Relaxed structures from a DFT study of an adlayer of CH3 on Si-terminated NbSi2(10-12)

They can include metastable forms and reference structures, such as a clean host or a free molecule. Learned potentials proposed many of the starting structures, and made any amorphous part.

A slab (C6H18Nb27Si60), relaxed in rev-vdW-DF2 with the first 45 atoms held:
111
Lattice="14.3393 0 0 -4.658 10.7008 0 0 0 25" pbc="T T F"
Si 10.837 1.617 6
Si 6.56 2.243 6.037
Si -0.275 5.184 6
Si 9.787 5.81 6.037
Si 2.952 8.751 6
Si -1.325 9.377 6.037
Si 13.782 0.504 6.487
Si 2.67 4.071 6.487
Si 5.897 7.638 6.487
Nb 8.364 0.541 6.881
Si 4.105 1.081 6.863
Nb 11.592 4.108 6.881
Si 7.332 4.648 6.863
Nb 0.479 7.674 6.881
Si 10.559 8.215 6.863
Nb 0.284 2.986 7.313
Nb 3.511 6.553 7.313
Nb 6.738 10.12 7.313
Nb 1.702 0.082 7.744
Nb 4.929 3.648 7.744
Nb 8.156 7.215 7.744
Si 9.119 3.031 7.763
Si -1.993 6.598 7.763
Si 1.234 10.165 7.763
Si 12.238 1.901 8.138
Si 1.126 5.468 8.138
Si 4.353 9.035 8.138
Si 6.803 2.023 8.588
Si 2.526 2.649 8.626
Si 10.03 5.59 8.588
Si 5.753 6.216 8.626
Si -1.082 9.157 8.588
Si 8.981 9.783 8.626
Si 9.748 0.911 9.076
Si -1.364 4.478 9.076
Si 1.863 8.045 9.076
Nb 4.331 0.947 9.47
Si 0.071 1.487 9.451
Nb 7.558 4.514 9.47
Si 3.298 5.054 9.451
Nb 10.785 8.081 9.47
Si 6.525 8.621 9.451
Nb 10.589 3.393 9.901
Nb -0.523 6.96 9.901
Nb 2.704 10.526 9.901
Nb 12.006 0.491 10.293
Si 5.099 3.437 10.317
Nb 0.894 4.059 10.294
Si 8.326 7.004 10.317
Nb 4.121 7.625 10.294
Si -2.786 10.571 10.317
Si 8.216 2.294 10.702
Si 11.443 5.861 10.702
Si 0.33 9.428 10.702
Si 12.831 3.065 11.15
Si 1.719 6.631 11.15
Si 4.946 10.199 11.15
Si 2.713 2.434 11.259
Si 5.94 6.001 11.26
Si 9.167 9.568 11.261
Si 5.708 1.338 11.758
Si 8.935 4.905 11.758
Si -2.177 8.472 11.758
Nb 0.293 1.39 12.003
Nb 3.521 4.957 12.003
Nb 6.748 8.524 12.003
Si 10.442 1.871 12.158
Si -0.67 5.439 12.158
Si 2.557 9.005 12.158
Nb 3.347 0.219 12.423
Nb 6.575 3.785 12.423
Nb 9.802 7.352 12.423
Nb 7.979 0.839 12.841
Nb 11.207 4.406 12.841
Nb 0.095 7.972 12.84
Si 12.221 0.222 12.922
Si 1.11 3.789 12.922
Si 4.338 7.355 12.924
Si 4.196 2.737 13.194
Si 7.423 6.303 13.194
Si -3.689 9.87 13.193
Si 12.846 2.55 13.534
Si 1.733 6.118 13.536
Si -2.192 6.718 13.55
Si 4.96 9.684 13.535
Si 8.921 3.15 13.55
Si 1.036 10.284 13.551
H 3.065 0.72 14.558
H 6.299 4.283 14.56
H 9.524 7.852 14.559
C 3.429 1.79 14.69
C 6.656 5.356 14.69
C 9.882 8.924 14.689
H 7.544 0.941 14.959
H 2.524 2.33 15.01
H 10.772 4.509 14.959
H 5.748 5.891 15.008
H -0.341 8.075 14.958
H 8.974 9.46 15.006
C 6.611 0.3 15.081
C 9.839 3.868 15.08
C -1.275 7.434 15.081
H 4.141 1.734 15.524
H 7.367 5.303 15.526
H -3.746 8.871 15.525
H 5.951 0.95 15.671
H 10.167 3.019 15.698
H 9.179 4.519 15.668
H -0.947 6.585 15.697
H -1.934 8.085 15.669
H 2.282 10.152 15.697

A slab (C6H18Nb27Si60), relaxed in rev-vdW-DF2 with the first 45 atoms held:
111
Lattice="14.3393 0 0 -4.658 10.7008 0 0 0 25" pbc="T T F"
Si 10.837 1.617 6
Si 6.56 2.243 6.037
Si -0.275 5.184 6
Si 9.787 5.81 6.037
Si 2.952 8.751 6
Si -1.325 9.377 6.037
Si 13.782 0.504 6.487
Si 2.67 4.071 6.487
Si 5.897 7.638 6.487
Nb 8.364 0.541 6.881
Si 4.105 1.081 6.863
Nb 11.592 4.108 6.881
Si 7.332 4.648 6.863
Nb 0.479 7.674 6.881
Si 10.559 8.215 6.863
Nb 0.284 2.986 7.313
Nb 3.511 6.553 7.313
Nb 6.738 10.12 7.313
Nb 1.702 0.082 7.744
Nb 4.929 3.648 7.744
Nb 8.156 7.215 7.744
Si 9.119 3.031 7.763
Si -1.993 6.598 7.763
Si 1.234 10.165 7.763
Si 12.238 1.901 8.138
Si 1.126 5.468 8.138
Si 4.353 9.035 8.138
Si 6.803 2.023 8.588
Si 2.526 2.649 8.626
Si 10.03 5.59 8.588
Si 5.753 6.216 8.626
Si -1.082 9.157 8.588
Si 8.981 9.783 8.626
Si 9.748 0.911 9.076
Si -1.364 4.478 9.076
Si 1.863 8.045 9.076
Nb 4.331 0.947 9.47
Si 0.071 1.487 9.451
Nb 7.558 4.514 9.47
Si 3.298 5.054 9.451
Nb 10.785 8.081 9.47
Si 6.525 8.621 9.451
Nb 10.589 3.393 9.901
Nb -0.523 6.96 9.901
Nb 2.704 10.526 9.901
Nb 12.006 0.491 10.294
Si 5.099 3.437 10.318
Nb 0.894 4.058 10.293
Si 8.326 7.004 10.318
Nb 4.121 7.625 10.293
Si -2.786 10.571 10.318
Si 8.215 2.294 10.703
Si 11.442 5.861 10.703
Si 0.33 9.428 10.703
Si 1.719 6.631 11.15
Si 12.831 3.065 11.15
Si 4.946 10.199 11.15
Si 2.713 2.434 11.26
Si 5.94 6.001 11.26
Si 9.167 9.569 11.26
Si 5.708 1.338 11.758
Si 8.935 4.904 11.758
Si -2.178 8.472 11.758
Nb 0.293 1.39 12.003
Nb 3.52 4.957 12.003
Nb 6.747 8.523 12.003
Si 10.443 1.871 12.158
Si -0.67 5.438 12.159
Si 2.557 9.005 12.158
Nb 3.347 0.219 12.424
Nb 6.574 3.785 12.424
Nb 9.801 7.353 12.424
Nb 7.979 0.838 12.841
Nb 11.207 4.405 12.841
Nb 0.095 7.972 12.841
Si 12.223 0.22 12.923
Si 1.112 3.788 12.923
Si 4.338 7.354 12.923
Si 4.196 2.736 13.194
Si 7.423 6.303 13.194
Si -3.689 9.871 13.193
Si 12.845 2.55 13.534
Si 1.734 6.118 13.534
Si 4.96 9.683 13.534
Si 8.92 3.15 13.551
Si -2.192 6.717 13.551
Si 1.035 10.284 13.551
H 3.062 0.719 14.556
H 6.289 4.286 14.556
H 9.516 7.855 14.556
C 3.426 1.789 14.688
C 6.653 5.356 14.689
C 9.881 8.924 14.689
H 7.547 0.937 14.959
H 2.521 2.328 15.007
H 10.774 4.504 14.959
H 5.748 5.895 15.007
H -0.338 8.07 14.959
H 8.978 9.465 15.01
C 6.609 0.303 15.081
C 9.836 3.87 15.081
C -1.275 7.437 15.081
H 4.138 1.731 15.523
H 7.364 5.299 15.524
H -3.745 8.866 15.522
H 5.951 0.96 15.664
H 10.157 3.023 15.704
H 9.178 4.528 15.663
H -0.953 6.588 15.702
H -1.933 8.093 15.664
H 2.273 10.156 15.703

A slab (C6H18Nb27Si60), relaxed in rev-vdW-DF2 with the first 45 atoms held:
111
Lattice="14.3393 0 0 -4.658 10.7008 0 0 0 25" pbc="T T F"
Si 10.837 1.617 6
Si 6.56 2.243 6.037
Si -0.275 5.184 6
Si 9.787 5.81 6.037
Si 2.952 8.751 6
Si -1.325 9.377 6.037
Si 13.782 0.504 6.487
Si 2.67 4.071 6.487
Si 5.897 7.638 6.487
Nb 8.364 0.541 6.881
Si 4.105 1.081 6.863
Nb 11.592 4.108 6.881
Si 7.332 4.648 6.863
Nb 0.479 7.674 6.881
Si 10.559 8.215 6.863
Nb 0.284 2.986 7.313
Nb 3.511 6.553 7.313
Nb 6.738 10.12 7.313
Nb 1.702 0.082 7.744
Nb 4.929 3.648 7.744
Nb 8.156 7.215 7.744
Si 9.119 3.031 7.763
Si -1.993 6.598 7.763
Si 1.234 10.165 7.763
Si 12.238 1.901 8.138
Si 1.126 5.468 8.138
Si 4.353 9.035 8.138
Si 6.803 2.023 8.588
Si 2.526 2.649 8.626
Si 10.03 5.59 8.588
Si 5.753 6.216 8.626
Si -1.082 9.157 8.588
Si 8.981 9.783 8.626
Si 9.748 0.911 9.076
Si -1.364 4.478 9.076
Si 1.863 8.045 9.076
Nb 4.331 0.947 9.47
Si 0.071 1.487 9.451
Nb 7.558 4.514 9.47
Si 3.298 5.054 9.451
Nb 10.785 8.081 9.47
Si 6.525 8.621 9.451
Nb 10.589 3.393 9.901
Nb -0.523 6.96 9.901
Nb 2.704 10.526 9.901
Nb 12.004 0.491 10.301
Si 5.094 3.436 10.321
Nb 0.894 4.061 10.297
Si 8.322 7.005 10.306
Nb 4.124 7.632 10.293
Si -2.796 10.56 10.318
Si 8.211 2.304 10.696
Si 11.444 5.858 10.702
Si 0.338 9.425 10.703
Si 12.834 3.06 11.15
Si 1.714 6.632 11.15
Si 9.186 9.578 11.239
Si 4.959 10.191 11.156
Si 2.71 2.439 11.265
Si 5.932 6.002 11.272
Si -2.178 8.486 11.726
Si 5.704 1.339 11.768
Si 8.923 4.903 11.771
Nb 0.302 1.376 12.03
Nb 3.514 4.961 12.01
Nb 6.76 8.522 12.002
Si 10.441 1.868 12.152
Si -0.687 5.458 12.194
Si 2.552 8.991 12.18
Nb 3.341 0.22 12.41
Nb 6.574 3.781 12.424
Nb 9.799 7.36 12.385
Nb 7.996 0.821 12.795
Nb 11.199 4.416 12.85
Nb 0.082 7.984 12.848
Si 12.206 0.233 12.942
Si 1.104 3.823 12.922
Si 4.38 7.443 12.898
Si 4.187 2.737 13.196
Si 7.415 6.303 13.197
Si -3.748 9.794 13.231
Si 12.856 2.581 13.53
Si 8.921 3.125 13.547
Si 1.783 6.189 13.54
Si -2.253 6.782 13.572
Si 1.039 10.301 13.556
Si 5.138 9.802 13.743
H 3.022 0.743 14.563
H 6.293 4.275 14.572
C 3.42 1.795 14.699
C 6.654 5.345 14.691
H 7.666 0.825 14.908
H 2.537 2.358 15.038
H 10.757 4.49 14.97
H 5.752 5.887 15.014
H -0.395 8.161 14.961
C 6.655 0.311 15.059
C 9.833 3.835 15.084
C -1.349 7.554 15.081
H 4.146 1.713 15.52
H 7.376 5.302 15.518
H 6.071 1.063 15.605
H -2.038 8.257 15.571
C 5.438 9.488 15.61
H 10.174 2.984 15.69
H 9.165 4.468 15.682
H 2.24 10.174 15.729
H -1.074 6.743 15.771
H 6.271 8.786 15.764
H 4.531 9.07 16.074
H 5.679 10.439 16.111

A slab (C6H18Nb27Si60), relaxed in rev-vdW-DF2 with the first 45 atoms held:
111
Lattice="14.3393 0 0 -4.658 10.7008 0 0 0 25" pbc="T T F"
Si 10.837 1.617 6
Si 6.56 2.243 6.037
Si -0.275 5.184 6
Si 9.787 5.81 6.037
Si 2.952 8.751 6
Si -1.325 9.377 6.037
Si 13.782 0.504 6.487
Si 2.67 4.071 6.487
Si 5.897 7.638 6.487
Nb 8.364 0.541 6.881
Si 4.105 1.081 6.863
Nb 11.592 4.108 6.881
Si 7.332 4.648 6.863
Nb 0.479 7.674 6.881
Si 10.559 8.215 6.863
Nb 0.284 2.986 7.313
Nb 3.511 6.553 7.313
Nb 6.738 10.12 7.313
Nb 1.702 0.082 7.744
Nb 4.929 3.648 7.744
Nb 8.156 7.215 7.744
Si 9.119 3.031 7.763
Si -1.993 6.598 7.763
Si 1.234 10.165 7.763
Si 12.238 1.901 8.138
Si 1.126 5.468 8.138
Si 4.353 9.035 8.138
Si 6.803 2.023 8.588
Si 2.526 2.649 8.626
Si 10.03 5.59 8.588
Si 5.753 6.216 8.626
Si -1.082 9.157 8.588
Si 8.981 9.783 8.626
Si 9.748 0.911 9.076
Si -1.364 4.478 9.076
Si 1.863 8.045 9.076
Nb 4.331 0.947 9.47
Si 0.071 1.487 9.451
Nb 7.558 4.514 9.47
Si 3.298 5.054 9.451
Nb 10.785 8.081 9.47
Si 6.525 8.621 9.451
Nb 10.589 3.393 9.901
Nb -0.523 6.96 9.901
Nb 2.704 10.526 9.901
Nb 12.01 0.497 10.295
Si 5.095 3.442 10.324
Nb 0.892 4.054 10.287
Si 8.325 7.004 10.322
Nb 4.123 7.625 10.296
Si -2.784 10.563 10.324
Si 8.223 2.292 10.704
Si 11.433 5.889 10.705
Si 0.328 9.423 10.698
Si 4.947 10.202 11.147
Si 12.839 3.061 11.155
Si 1.716 6.636 11.167
Si 2.715 2.431 11.262
Si 5.939 6.005 11.271
Si 9.164 9.565 11.281
Si 5.704 1.338 11.762
Si 8.942 4.905 11.764
Si -2.203 8.462 11.76
Nb 0.293 1.386 11.992
Nb 3.509 4.96 12.013
Nb 6.746 8.525 12.008
Si -0.668 5.433 12.147
Si 10.454 1.86 12.177
Si 2.571 9.012 12.187
Nb 3.353 0.21 12.434
Nb 6.578 3.786 12.431
Nb 9.808 7.341 12.422
Nb 7.984 0.848 12.844
Nb 11.235 4.403 12.806
Nb 0.06 7.976 12.836
Si 12.278 0.304 12.903
Si 1.076 3.806 12.912
Si 4.339 7.374 12.928
Si 4.19 2.743 13.199
Si 7.43 6.304 13.199
Si -3.676 9.863 13.205
Si 5.026 9.752 13.535
Si 8.941 3.168 13.552
Si 1.671 6.141 13.569
Si -2.117 6.738 13.584
Si 1.035 10.289 13.557
Si 13.034 2.689 13.741
H 3.074 0.726 14.579
H 6.279 4.294 14.561
H 9.542 7.855 14.573
C 3.426 1.798 14.699
C 6.665 5.355 14.696
C 9.99 8.888 14.72
H 10.896 4.407 14.927
H 7.554 0.934 14.974
H 2.52 2.337 15.016
H 5.772 5.906 15.029
C 6.618 0.301 15.086
C 9.892 3.884 15.061
H 9.158 9.458 15.164
H 4.14 1.756 15.534
H 7.386 5.28 15.521
H -3.54 8.741 15.452
C -0.988 2.361 15.602
H 9.293 4.626 15.602
H 5.954 0.948 15.674
H -0.183 1.625 15.744
H 10.131 3.044 15.731
H 2.275 10.144 15.699
H 12.438 1.976 16.081
H -0.706 3.304 16.096

A slab (C8H24Nb27Si60), relaxed in rev-vdW-DF2 with the first 45 atoms held:
119
Lattice="14.3393 0 0 -4.658 10.7008 0 0 0 25" pbc="T T F"
Si 10.837 1.617 6
Si 6.56 2.243 6.037
Si -0.275 5.184 6
Si 9.787 5.81 6.037
Si 2.952 8.751 6
Si -1.325 9.377 6.037
Si 13.782 0.504 6.487
Si 2.67 4.071 6.487
Si 5.897 7.638 6.487
Nb 8.364 0.541 6.881
Si 4.105 1.081 6.863
Nb 11.592 4.108 6.881
Si 7.332 4.648 6.863
Nb 0.479 7.674 6.881
Si 10.559 8.215 6.863
Nb 0.284 2.986 7.313
Nb 3.511 6.553 7.313
Nb 6.738 10.12 7.313
Nb 1.702 0.082 7.744
Nb 4.929 3.648 7.744
Nb 8.156 7.215 7.744
Si 9.119 3.031 7.763
Si -1.993 6.598 7.763
Si 1.234 10.165 7.763
Si 12.238 1.901 8.138
Si 1.126 5.468 8.138
Si 4.353 9.035 8.138
Si 6.803 2.023 8.588
Si 2.526 2.649 8.626
Si 10.03 5.59 8.588
Si 5.753 6.216 8.626
Si -1.082 9.157 8.588
Si 8.981 9.783 8.626
Si 9.748 0.911 9.076
Si -1.364 4.478 9.076
Si 1.863 8.045 9.076
Nb 4.331 0.947 9.47
Si 0.071 1.487 9.451
Nb 7.558 4.514 9.47
Si 3.298 5.054 9.451
Nb 10.785 8.081 9.47
Si 6.525 8.621 9.451
Nb 10.589 3.393 9.901
Nb -0.523 6.96 9.901
Nb 2.704 10.526 9.901
Nb 12.007 0.496 10.29
Si 5.098 3.437 10.322
Nb 0.893 4.056 10.288
Si 8.322 7.001 10.322
Nb 4.125 7.633 10.293
Si -2.786 10.572 10.322
Si 8.216 2.3 10.697
Si 11.437 5.867 10.697
Si 0.335 9.423 10.706
Si 1.718 6.628 11.141
Si 12.841 3.063 11.154
Si 4.954 10.197 11.152
Si 2.709 2.439 11.272
Si 5.934 6.002 11.269
Si 9.16 9.569 11.267
Si 5.709 1.337 11.766
Si 8.931 4.902 11.772
Si -2.186 8.47 11.765
Nb 0.284 1.384 11.998
Nb 3.513 4.953 12.012
Nb 6.742 8.521 11.993
Si 10.432 1.851 12.166
Si -0.675 5.434 12.161
Si 2.561 8.99 12.178
Nb 3.346 0.218 12.43
Nb 6.575 3.782 12.431
Nb 9.799 7.351 12.425
Nb 7.999 0.823 12.799
Nb 11.22 4.385 12.802
Nb 0.089 7.973 12.845
Si 12.223 0.315 12.897
Si 1.073 3.826 12.914
Si 4.384 7.466 12.899
Si 4.201 2.735 13.196
Si 7.415 6.305 13.198
Si -3.7 9.875 13.199
Si 1.839 6.23 13.534
Si 8.936 3.134 13.553
Si -2.193 6.692 13.552
Si 1.051 10.291 13.555
Si 13.012 2.671 13.74
Si 5.217 9.883 13.739
H 3.053 0.732 14.566
H 6.298 4.278 14.568
H 9.526 7.848 14.571
C 3.435 1.794 14.699
C 6.662 5.348 14.697
C 9.872 8.924 14.695
H 7.667 0.826 14.915
H 10.886 4.383 14.914
H 2.543 2.349 15.028
H 5.761 5.887 15.027
H -0.351 8.064 14.96
H 8.961 9.457 15.005
C 6.663 0.3 15.064
C 9.886 3.847 15.062
C -1.281 7.417 15.082
H 4.156 1.723 15.525
H 7.385 5.288 15.522
H -3.758 8.884 15.533
H 6.071 1.04 15.617
C -1.01 2.346 15.606
H 9.286 4.581 15.615
C 5.511 9.544 15.605
H -0.209 1.605 15.746
H 10.145 3.009 15.726
H -0.944 6.572 15.7
H -1.946 8.061 15.671
H 2.255 10.158 15.726
H 6.318 8.811 15.754
H 12.413 1.965 16.087
H -0.721 3.284 16.106
H 4.592 9.152 16.071
H 5.783 10.482 16.115

A slab (C8H24Nb27Si60), relaxed in rev-vdW-DF2 with the first 45 atoms held:
119
Lattice="14.3393 0 0 -4.658 10.7008 0 0 0 25" pbc="T T F"
Si 10.837 1.617 6
Si 6.56 2.243 6.037
Si -0.275 5.184 6
Si 9.787 5.81 6.037
Si 2.952 8.751 6
Si -1.325 9.377 6.037
Si 13.782 0.504 6.487
Si 2.67 4.071 6.487
Si 5.897 7.638 6.487
Nb 8.364 0.541 6.881
Si 4.105 1.081 6.863
Nb 11.592 4.108 6.881
Si 7.332 4.648 6.863
Nb 0.479 7.674 6.881
Si 10.559 8.215 6.863
Nb 0.284 2.986 7.313
Nb 3.511 6.553 7.313
Nb 6.738 10.12 7.313
Nb 1.702 0.082 7.744
Nb 4.929 3.648 7.744
Nb 8.156 7.215 7.744
Si 9.119 3.031 7.763
Si -1.993 6.598 7.763
Si 1.234 10.165 7.763
Si 12.238 1.901 8.138
Si 1.126 5.468 8.138
Si 4.353 9.035 8.138
Si 6.803 2.023 8.588
Si 2.526 2.649 8.626
Si 10.03 5.59 8.588
Si 5.753 6.216 8.626
Si -1.082 9.157 8.588
Si 8.981 9.783 8.626
Si 9.748 0.911 9.076
Si -1.364 4.478 9.076
Si 1.863 8.045 9.076
Nb 4.331 0.947 9.47
Si 0.071 1.487 9.451
Nb 7.558 4.514 9.47
Si 3.298 5.054 9.451
Nb 10.785 8.081 9.47
Si 6.525 8.621 9.451
Nb 10.589 3.393 9.901
Nb -0.523 6.96 9.901
Nb 2.704 10.526 9.901
Nb 12.007 0.496 10.29
Si 5.098 3.437 10.323
Nb 0.893 4.056 10.288
Si 8.322 7.001 10.322
Nb 4.125 7.633 10.293
Si -2.787 10.573 10.322
Si 8.217 2.299 10.697
Si 11.437 5.867 10.698
Si 0.335 9.423 10.706
Si 1.718 6.628 11.142
Si 12.841 3.063 11.155
Si 4.954 10.197 11.153
Si 2.709 2.44 11.272
Si 5.934 6.002 11.268
Si 9.16 9.569 11.267
Si 5.71 1.336 11.765
Si 8.931 4.902 11.772
Si -2.186 8.471 11.765
Nb 0.284 1.384 11.997
Nb 3.514 4.953 12.012
Nb 6.743 8.522 11.992
Si 10.433 1.851 12.167
Si -0.675 5.434 12.161
Si 2.561 8.989 12.177
Nb 3.346 0.218 12.429
Nb 6.576 3.782 12.431
Nb 9.799 7.351 12.425
Nb 8 0.822 12.8
Nb 11.22 4.385 12.802
Nb 0.089 7.973 12.845
Si 12.223 0.312 12.897
Si 1.073 3.824 12.914
Si 4.384 7.464 12.899
Si 4.202 2.735 13.196
Si 7.415 6.305 13.197
Si -3.7 9.875 13.198
Si 1.833 6.224 13.534
Si 8.937 3.134 13.553
Si -2.193 6.692 13.551
Si 1.051 10.291 13.554
Si 13.007 2.666 13.74
Si 5.21 9.874 13.739
H 3.053 0.732 14.564
H 6.293 4.279 14.565
H 9.528 7.847 14.571
C 3.435 1.794 14.698
C 6.661 5.348 14.695
C 9.871 8.924 14.694
H 7.666 0.825 14.915
H 10.885 4.386 14.913
H 2.543 2.349 15.026
H 5.76 5.889 15.024
H -0.353 8.066 14.96
H 8.959 9.457 15.002
C 6.662 0.299 15.063
C 9.885 3.849 15.062
C -1.282 7.418 15.081
H 4.155 1.723 15.525
H 7.383 5.287 15.521
H -3.76 8.887 15.534
H 6.07 1.04 15.617
C -1.009 2.348 15.605
H 9.286 4.585 15.613
C 5.505 9.534 15.605
H -0.21 1.603 15.746
H 10.144 3.013 15.729
H -0.946 6.575 15.701
H -1.948 8.064 15.668
H 2.254 10.158 15.726
H 6.308 8.796 15.754
H 12.415 1.974 16.093
H -0.713 3.286 16.1
H 4.585 9.149 16.073
H 5.783 10.472 16.113

A slab (C8H24Nb27Si60), relaxed in rev-vdW-DF2 with the first 45 atoms held:
119
Lattice="14.3393 0 0 -4.658 10.7008 0 0 0 25" pbc="T T F"
Si 10.837 1.617 6
Si 6.56 2.243 6.037
Si -0.275 5.184 6
Si 9.787 5.81 6.037
Si 2.952 8.751 6
Si -1.325 9.377 6.037
Si 13.782 0.504 6.487
Si 2.67 4.071 6.487
Si 5.897 7.638 6.487
Nb 8.364 0.541 6.881
Si 4.105 1.081 6.863
Nb 11.592 4.108 6.881
Si 7.332 4.648 6.863
Nb 0.479 7.674 6.881
Si 10.559 8.215 6.863
Nb 0.284 2.986 7.313
Nb 3.511 6.553 7.313
Nb 6.738 10.12 7.313
Nb 1.702 0.082 7.744
Nb 4.929 3.648 7.744
Nb 8.156 7.215 7.744
Si 9.119 3.031 7.763
Si -1.993 6.598 7.763
Si 1.234 10.165 7.763
Si 12.238 1.901 8.138
Si 1.126 5.468 8.138
Si 4.353 9.035 8.138
Si 6.803 2.023 8.588
Si 2.526 2.649 8.626
Si 10.03 5.59 8.588
Si 5.753 6.216 8.626
Si -1.082 9.157 8.588
Si 8.981 9.783 8.626
Si 9.748 0.911 9.076
Si -1.364 4.478 9.076
Si 1.863 8.045 9.076
Nb 4.331 0.947 9.47
Si 0.071 1.487 9.451
Nb 7.558 4.514 9.47
Si 3.298 5.054 9.451
Nb 10.785 8.081 9.47
Si 6.525 8.621 9.451
Nb 10.589 3.393 9.901
Nb -0.523 6.96 9.901
Nb 2.704 10.526 9.901
Nb 12.005 0.489 10.288
Si 5.094 3.434 10.322
Nb 0.898 4.066 10.293
Si 8.326 7.006 10.322
Nb 4.122 7.63 10.29
Si -2.787 10.571 10.323
Si 8.21 2.3 10.697
Si 11.447 5.856 10.706
Si 0.331 9.434 10.697
Si 12.831 3.061 11.142
Si 1.727 6.63 11.153
Si 4.955 10.197 11.155
Si 2.707 2.434 11.269
Si 5.933 6.002 11.267
Si 9.163 9.573 11.272
Si 5.704 1.335 11.772
Si 8.926 4.903 11.765
Si -2.176 8.47 11.765
Nb 0.286 1.386 12.012
Nb 3.515 4.955 11.992
Nb 6.738 8.518 11.997
Si 10.437 1.867 12.161
Si -0.666 5.423 12.178
Si 2.547 8.985 12.166
Nb 3.349 0.215 12.431
Nb 6.571 3.784 12.425
Nb 9.8 7.351 12.43
Nb 7.993 0.818 12.802
Nb 11.202 4.407 12.845
Nb 0.114 7.956 12.8
Si 12.185 0.258 12.914
Si 1.157 3.898 12.899
Si 4.338 7.447 12.897
Si 4.188 2.738 13.197
Si 7.412 6.308 13.198
Si -3.684 9.869 13.196
Si 12.948 2.659 13.534
Si 8.919 3.125 13.552
Si -2.176 6.725 13.555
Si 1.051 10.268 13.553
Si 1.984 6.309 13.739
Si 5.124 9.801 13.74
H 3.071 0.711 14.567
H 6.299 4.281 14.57
H 9.506 7.865 14.565
C 3.435 1.781 14.696
C 6.645 5.357 14.694
C 9.888 8.928 14.698
H 7.658 0.818 14.913
H -0.219 7.962 14.915
H 2.532 2.319 15.024
H 10.761 4.497 14.96
H 5.733 5.89 15.004
H 8.995 9.482 15.025
C 6.657 0.282 15.062
C 9.832 3.849 15.082
C -1.224 7.436 15.063
H 4.156 1.722 15.522
H 7.353 5.317 15.533
H -3.732 8.857 15.526
H 6.058 1.019 15.612
C 2.281 5.97 15.605
H -1.816 8.177 15.615
C 5.442 9.478 15.606
H 10.168 3.005 15.7
H 9.166 4.494 15.67
H -0.974 6.594 15.727
H 6.241 8.734 15.747
H 2.258 10.147 15.728
H 3.08 5.228 15.752
H 1.359 5.59 16.076
H 2.566 6.906 16.111
H 4.525 9.102 16.089
H 5.736 10.416 16.104

A slab (C8H24Nb27Si60), relaxed in rev-vdW-DF2 with the first 45 atoms held:
119
Lattice="14.3393 0 0 -4.658 10.7008 0 0 0 25" pbc="T T F"
Si 10.837 1.617 6
Si 6.56 2.243 6.037
Si -0.275 5.184 6
Si 9.787 5.81 6.037
Si 2.952 8.751 6
Si -1.325 9.377 6.037
Si 13.782 0.504 6.487
Si 2.67 4.071 6.487
Si 5.897 7.638 6.487
Nb 8.364 0.541 6.881
Si 4.105 1.081 6.863
Nb 11.592 4.108 6.881
Si 7.332 4.648 6.863
Nb 0.479 7.674 6.881
Si 10.559 8.215 6.863
Nb 0.284 2.986 7.313
Nb 3.511 6.553 7.313
Nb 6.738 10.12 7.313
Nb 1.702 0.082 7.744
Nb 4.929 3.648 7.744
Nb 8.156 7.215 7.744
Si 9.119 3.031 7.763
Si -1.993 6.598 7.763
Si 1.234 10.165 7.763
Si 12.238 1.901 8.138
Si 1.126 5.468 8.138
Si 4.353 9.035 8.138
Si 6.803 2.023 8.588
Si 2.526 2.649 8.626
Si 10.03 5.59 8.588
Si 5.753 6.216 8.626
Si -1.082 9.157 8.588
Si 8.981 9.783 8.626
Si 9.748 0.911 9.076
Si -1.364 4.478 9.076
Si 1.863 8.045 9.076
Nb 4.331 0.947 9.47
Si 0.071 1.487 9.451
Nb 7.558 4.514 9.47
Si 3.298 5.054 9.451
Nb 10.785 8.081 9.47
Si 6.525 8.621 9.451
Nb 10.589 3.393 9.901
Nb -0.523 6.96 9.901
Nb 2.704 10.526 9.901
Nb 12.01 0.499 10.293
Si 5.098 3.439 10.322
Nb 0.895 4.063 10.29
Si 8.325 7.004 10.323
Nb 4.12 7.624 10.288
Si -2.791 10.568 10.322
Si 8.22 2.289 10.706
Si 11.444 5.867 10.697
Si 0.325 9.434 10.697
Si 4.946 10.195 11.142
Si 12.839 3.063 11.153
Si 1.728 6.63 11.155
Si 2.706 2.436 11.266
Si 5.936 6.007 11.271
Si 9.162 9.569 11.269
Si 5.699 1.337 11.766
Si 8.936 4.904 11.765
Si -2.182 8.47 11.772
Nb 0.289 1.388 11.992
Nb 3.511 4.952 11.998
Nb 6.741 8.521 12.011
Si 10.446 1.855 12.178
Si -0.68 5.417 12.166
Si 2.552 9 12.16
Nb 3.344 0.217 12.425
Nb 6.573 3.785 12.429
Nb 9.803 7.35 12.43
Nb 7.974 0.839 12.845
Nb 11.226 4.389 12.799
Nb 0.108 7.951 12.801
Si 12.27 0.33 12.899
Si 1.112 3.879 12.897
Si 4.301 7.39 12.915
Si 4.184 2.741 13.198
Si 7.428 6.302 13.196
Si -3.697 9.873 13.198
Si 5.061 9.79 13.535
Si 8.936 3.157 13.554
Si -2.176 6.701 13.552
Si 1.034 10.258 13.552
Si 13.096 2.743 13.738
Si 1.895 6.233 13.739
H 3.072 0.713 14.57
H 6.28 4.298 14.564
H 9.528 7.844 14.568
C 3.419 1.789 14.693
C 6.664 5.36 14.699
C 9.89 8.914 14.697
H 10.894 4.392 14.914
H -0.227 7.949 14.913
H 7.532 0.93 14.961
H 2.508 2.322 15.007
H 5.772 5.914 15.029
H 8.987 9.452 15.026
C 6.605 0.279 15.083
C 9.89 3.865 15.063
C -1.227 7.414 15.061
H 4.13 1.749 15.53
H 7.384 5.287 15.525
H -3.727 8.856 15.523
C -0.946 2.408 15.605
H 9.298 4.605 15.617
C 2.212 5.913 15.606
H -1.826 8.15 15.613
H 5.939 0.92 15.676
H 10.141 3.022 15.724
H 3.012 5.171 15.748
H -0.969 6.577 15.726
H 2.287 10.134 15.698
H -0.145 1.668 15.753
H 12.473 2.028 16.076
H -0.662 3.347 16.109
H 1.295 5.535 16.089
H 2.501 6.852 16.103
